Relaxed structures: Fd-3m Si(100) on I4/mmm Sr2ZnN2(110)

7 cells of Si(100) on 3 of Sr2ZnN2(110), with [001] along [1-10]; the film is strained by +0.9% and +0.0% in the plane and −0.3% along its normal. The learned potential PET-MAD placed the film on the substrate, for up to three pairs of terminations. DFT then relaxed up to 6 Å on each side of the interface, with the rest of the substrate held and the rest of the film rigid, and the same atoms of each slab alone.

The interface (H14N54Si119Sr54Zn27), relaxed in r2SCAN+rVV10:
268
Lattice="5.4323 0 0 -2.7161 19.1757 0 0 0 60.48" pbc="T T F"
Zn 2.713 6.39 6.932
Zn -0.004 12.782 6.932
Zn 2.713 19.174 6.932
N -0.002 1.817 7.042
Sr 2.716 2.091 6.992
Sr 0.002 4.302 6.992
N 2.705 4.569 7.043
N 2.714 8.209 7.042
Sr 0 8.483 6.992
Sr 2.718 10.694 6.992
N -0.011 10.961 7.043
N -0.002 14.601 7.042
Sr 2.716 14.875 6.992
Sr 0.002 17.085 6.992
N 2.705 17.353 7.043
Zn 2.715 0 9.634
N 2.714 1.82 9.635
N -0.006 4.57 9.637
Zn -0.001 6.392 9.634
N -0.002 8.212 9.635
N 2.711 10.962 9.637
Zn 2.715 12.784 9.634
N 2.714 14.604 9.635
N -0.006 17.354 9.637
Sr -0.001 2.016 9.674
Sr 2.715 4.378 9.675
Sr 2.716 8.408 9.674
Sr -0.001 10.77 9.675
Sr -0.001 14.8 9.674
Sr 2.715 17.162 9.675
Zn 0 0 12.368
N 0 1.826 12.368
Sr 2.716 2.022 12.368
Sr 0 4.37 12.368
N 2.716 4.566 12.368
Zn 2.716 6.392 12.368
N 2.716 8.218 12.368
Sr 0 8.414 12.368
Sr 2.716 10.761 12.368
N 0 10.957 12.368
Zn 0 12.784 12.368
N 0 14.61 12.368
Sr 2.716 14.806 12.368
Sr 0 17.153 12.368
N 2.716 17.349 12.368
Zn 2.716 0 15.085
N 2.716 1.826 15.085
Sr 0 2.022 15.085
Sr 2.716 4.37 15.085
N 0 4.566 15.085
Zn 0 6.392 15.085
N 0 8.218 15.085
Sr 2.716 8.414 15.085
Sr 0 10.761 15.085
N 2.716 10.957 15.085
Zn 2.716 12.784 15.085
N 2.716 14.61 15.085
Sr 0 14.806 15.085
Sr 2.716 17.153 15.085
N 0 17.349 15.085
Zn 0 0 17.801
N 0 1.826 17.801
Sr 2.716 2.022 17.801
Sr 0 4.37 17.801
N 2.716 4.566 17.801
Zn 2.716 6.392 17.801
N 2.716 8.218 17.801
Sr 0 8.414 17.801
Sr 2.716 10.761 17.801
N 0 10.957 17.801
Zn 0 12.784 17.801
N 0 14.61 17.801
Sr 2.716 14.806 17.801
Sr 0 17.153 17.801
N 2.716 17.349 17.801
Zn 2.716 0 20.517
N 2.716 1.826 20.517
Sr 0 2.022 20.517
Sr 2.716 4.37 20.517
N 0 4.566 20.517
Zn 0 6.392 20.517
N 0 8.218 20.517
Sr 2.716 8.414 20.517
Sr 0 10.761 20.517
N 2.716 10.957 20.517
Zn 2.716 12.784 20.517
N 2.716 14.61 20.517
Sr 0 14.806 20.517
Sr 2.716 17.153 20.517
N 0 17.349 20.517
Zn 0 0 23.233
N 0 1.826 23.233
Sr 2.716 2.022 23.233
Sr 0 4.37 23.233
N 2.716 4.566 23.233
Zn 2.716 6.392 23.233
N 2.716 8.218 23.233
Sr 0 8.414 23.233
Sr 2.716 10.761 23.233
N 0 10.957 23.233
Zn 0 12.784 23.233
N 0 14.61 23.233
Sr 2.716 14.806 23.233
Sr 0 17.153 23.233
N 2.716 17.349 23.233
Zn 2.726 0.042 25.837
N 2.858 1.85 25.846
Sr 0.122 2.048 25.847
Sr 2.873 4.385 25.845
N 0.177 4.551 25.946
Sr 2.676 8.388 25.89
Sr 2.587 17.158 25.893
N -0.127 17.4 25.929
Zn 0.06 6.38 26.015
N -0.023 8.223 25.977
Sr -0.072 10.791 25.996
N 2.668 10.932 26.007
N 2.65 14.684 26.048
Sr -0.104 14.775 26.003
Zn 2.589 12.801 26.14
N 0.332 1.837 28.332
Zn 2.966 6.203 28.437
Sr -0.351 17.477 28.439
Sr 2.975 1.933 28.451
Zn 0.192 12.763 28.501
Sr -0.186 8.236 28.6
Sr 2.608 10.627 28.645
Zn -0.011 0.156 28.725
Sr 0.481 4.29 28.667
Sr 2.532 14.828 28.738
N -0.291 10.694 28.833
N 3.346 4.379 28.888
N 2.238 17.548 28.876
N 2.693 8.037 29.009
N -0.329 15.063 28.973
Si 1.857 7.248 30.418
Si 3.621 4.154 30.63
Si -0.122 10.756 30.565
Si -0.136 15.584 30.617
Si 1.73 17.461 30.586
Si 1.615 12.474 30.786
Si 2.345 2.374 31.486
Si 3.4 0.272 31.763
Si 0.288 3.327 31.843
Si 0.674 8.78 31.794
Si 3.178 6.043 31.946
Si 3.416 11.438 31.919
Si -1.937 16.683 31.915
Si 0.719 14.09 32.155
Si 4.611 1.775 33.219
Si -0.702 7.343 33.188
Si -0.732 18.24 33.23
Si 1.82 4.606 33.271
Si 2.059 10.015 33.257
Si -0.766 12.784 33.376
Si 2.1 15.482 33.389
Si 0.622 0.458 34.605
Si 3.271 3.209 34.591
Si 3.365 8.643 34.626
Si 0.66 11.379 34.624
Si 0.641 16.884 34.62
Si 0.568 5.989 34.656
Si 3.364 14.119 34.742
Si 1.981 1.819 35.993
Si 4.697 4.558 35.993
Si 1.981 7.298 35.993
Si -0.735 10.037 35.993
Si 1.981 12.777 35.993
Si -0.735 15.516 35.993
Si 1.981 18.255 35.993
Si 3.339 0.449 37.347
Si 0.623 3.189 37.347
Si 3.339 5.928 37.347
Si 0.623 8.668 37.347
Si 3.339 11.407 37.347
Si 0.623 14.146 37.347
Si -2.094 16.886 37.347
Si 4.697 1.819 38.7
Si 1.981 4.558 38.7
Si -0.735 7.298 38.7
Si 1.981 10.037 38.7
Si -0.735 12.777 38.7
Si 1.981 15.516 38.7
Si -0.735 18.255 38.7
Si 0.623 0.449 40.053
Si 3.339 3.189 40.053
Si 0.623 5.928 40.053
Si 3.339 8.668 40.053
Si 0.623 11.407 40.053
Si 3.339 14.146 40.053
Si 0.623 16.886 40.053
Si 1.981 1.819 41.406
Si 4.697 4.558 41.406
Si 1.981 7.298 41.406
Si -0.735 10.037 41.406
Si 1.981 12.777 41.406
Si -0.735 15.516 41.406
Si 1.981 18.255 41.406
Si 3.339 0.449 42.759
Si 0.623 3.189 42.759
Si 3.339 5.928 42.759
Si 0.623 8.668 42.759
Si 3.339 11.407 42.759
Si 0.623 14.146 42.759
Si -2.094 16.886 42.759
Si 4.697 1.819 44.112
Si 1.981 4.558 44.112
Si -0.735 7.298 44.112
Si 1.981 10.037 44.112
Si -0.735 12.777 44.112
Si 1.981 15.516 44.112
Si -0.735 18.255 44.112
Si 0.623 0.449 45.465
Si 3.339 3.189 45.465
Si 0.623 5.928 45.465
Si 3.339 8.668 45.465
Si 0.623 11.407 45.465
Si 3.339 14.146 45.465
Si 0.623 16.886 45.465
Si 1.981 1.819 46.818
Si 4.697 4.558 46.818
Si 1.981 7.298 46.818
Si -0.735 10.037 46.818
Si 1.981 12.777 46.818
Si -0.735 15.516 46.818
Si 1.981 18.255 46.818
Si 3.341 0.45 48.168
Si 0.625 3.189 48.168
Si 3.341 5.929 48.168
Si 0.625 8.668 48.168
Si 3.341 11.408 48.168
Si 0.625 14.147 48.168
Si -2.091 16.887 48.168
Si 4.714 1.804 49.52
Si 1.998 4.544 49.52
Si -0.719 7.283 49.52
Si 1.998 10.023 49.52
Si -0.719 12.762 49.52
Si 1.998 15.501 49.52
Si -0.718 18.241 49.52
Si 0.64 0.431 50.87
Si 3.356 3.171 50.87
Si 0.64 5.91 50.87
Si 3.356 8.65 50.87
Si 0.64 11.389 50.87
Si 3.356 14.129 50.87
Si 0.64 16.868 50.87
Si 1.77 2.027 52.156
Si 4.486 4.766 52.156
Si 1.77 7.506 52.156
Si -0.946 10.245 52.156
Si 1.77 12.984 52.156
Si -0.946 15.724 52.156
Si 1.77 18.463 52.156
H 3.435 0.313 52.383
H 0.719 3.053 52.383
H 3.436 5.792 52.383
H 0.719 8.531 52.383
H 3.436 11.271 52.383
H 0.719 14.01 52.383
H -1.997 16.749 52.383
H 2.182 1.628 53.526
H -0.534 4.367 53.526
H 2.182 7.106 53.526
H -0.534 9.846 53.526
H 2.182 12.585 53.526
H -0.534 15.325 53.526
H 2.182 18.064 53.526

The strained slab of Fd-3m Si(100) alone (H14Si119), relaxed in r2SCAN+rVV10:
133
Lattice="5.4323 0 0 -2.7161 19.1757 0 0 0 36" pbc="T T F"
Si -0.374 10.506 6.415
Si 1.481 1.315 6.54
Si -1.393 14.892 6.639
Si -0.227 5.058 6.665
Si 1.301 6.69 6.99
Si 1.189 12.068 7.131
Si 2.637 18.897 7.058
Si 3.274 0.48 7.817
Si 0.631 3.156 7.769
Si 3.343 5.905 7.806
Si 0.514 8.752 7.779
Si 3.328 11.356 7.815
Si 0.509 14.207 7.804
Si -1.956 16.851 7.821
Si 4.632 1.891 9.178
Si 2.017 4.481 9.178
Si -0.817 7.351 9.184
Si 1.999 9.941 9.196
Si -0.861 12.79 9.223
Si 1.97 15.521 9.152
Si -0.662 18.226 9.237
Si 0.602 0.458 10.512
Si 0.603 5.918 10.492
Si 0.602 11.387 10.514
Si 3.318 3.182 10.618
Si 3.32 8.657 10.626
Si 3.285 14.177 10.584
Si 0.636 16.853 10.593
Si 1.96 1.813 11.919
Si 4.676 4.552 11.919
Si 1.96 7.292 11.919
Si -0.756 10.031 11.919
Si 1.96 12.77 11.919
Si -0.756 15.51 11.919
Si 1.96 18.249 11.919
Si 3.318 0.443 13.272
Si 0.602 3.182 13.272
Si 3.318 5.922 13.272
Si 0.602 8.661 13.272
Si 3.318 11.401 13.272
Si 0.602 14.14 13.272
Si -2.114 16.879 13.272
Si 4.676 1.813 14.625
Si 1.96 4.552 14.625
Si -0.756 7.292 14.625
Si 1.96 10.031 14.625
Si -0.756 12.77 14.625
Si 1.96 15.51 14.625
Si -0.756 18.249 14.625
Si 0.602 0.443 15.979
Si 3.318 3.182 15.979
Si 0.602 5.922 15.979
Si 3.318 8.661 15.979
Si 0.602 11.401 15.979
Si 3.318 14.14 15.979
Si 0.602 16.879 15.979
Si 1.96 1.813 17.332
Si 4.676 4.552 17.332
Si 1.96 7.292 17.332
Si -0.756 10.031 17.332
Si 1.96 12.77 17.332
Si -0.756 15.51 17.332
Si 1.96 18.249 17.332
Si 3.318 0.443 18.685
Si 0.602 3.182 18.685
Si 3.318 5.922 18.685
Si 0.602 8.661 18.685
Si 3.318 11.401 18.685
Si 0.602 14.14 18.685
Si -2.114 16.879 18.685
Si 4.676 1.813 20.038
Si 1.96 4.552 20.038
Si -0.756 7.292 20.038
Si 1.96 10.031 20.038
Si -0.756 12.77 20.038
Si 1.96 15.51 20.038
Si -0.756 18.249 20.038
Si 0.602 0.443 21.391
Si 3.318 3.182 21.391
Si 0.602 5.922 21.391
Si 3.318 8.661 21.391
Si 0.602 11.401 21.391
Si 3.318 14.14 21.391
Si 0.602 16.879 21.391
Si 1.96 1.813 22.744
Si 4.676 4.552 22.744
Si 1.96 7.292 22.744
Si -0.756 10.031 22.744
Si 1.96 12.77 22.744
Si -0.756 15.51 22.744
Si 1.96 18.249 22.744
Si 3.321 0.444 24.094
Si 0.604 3.183 24.094
Si 3.321 5.923 24.094
Si 0.604 8.662 24.094
Si 3.321 11.401 24.094
Si 0.604 14.141 24.094
Si -2.112 16.88 24.094
Si 4.693 1.798 25.446
Si 1.977 4.537 25.446
Si -0.739 7.277 25.446
Si 1.977 10.016 25.446
Si -0.739 12.756 25.446
Si 1.977 15.495 25.446
Si -0.739 18.235 25.446
Si 0.619 0.425 26.796
Si 3.336 3.165 26.796
Si 0.619 5.904 26.796
Si 3.336 8.643 26.796
Si 0.619 11.383 26.796
Si 3.336 14.122 26.796
Si 0.619 16.862 26.796
Si 1.749 2.021 28.082
Si 4.465 4.76 28.082
Si 1.749 7.499 28.082
Si -0.967 10.239 28.082
Si 1.749 12.978 28.082
Si -0.967 15.717 28.082
Si 1.749 18.457 28.082
H 3.415 0.307 28.309
H 0.699 3.046 28.309
H 3.415 5.785 28.309
H 0.699 8.525 28.309
H 3.415 11.264 28.309
H 0.699 14.004 28.309
H -2.017 16.743 28.309
H 2.162 1.621 29.452
H -0.554 4.361 29.452
H 2.162 7.1 29.452
H -0.554 9.84 29.452
H 2.162 12.579 29.452
H -0.554 15.318 29.452
H 2.162 18.058 29.452
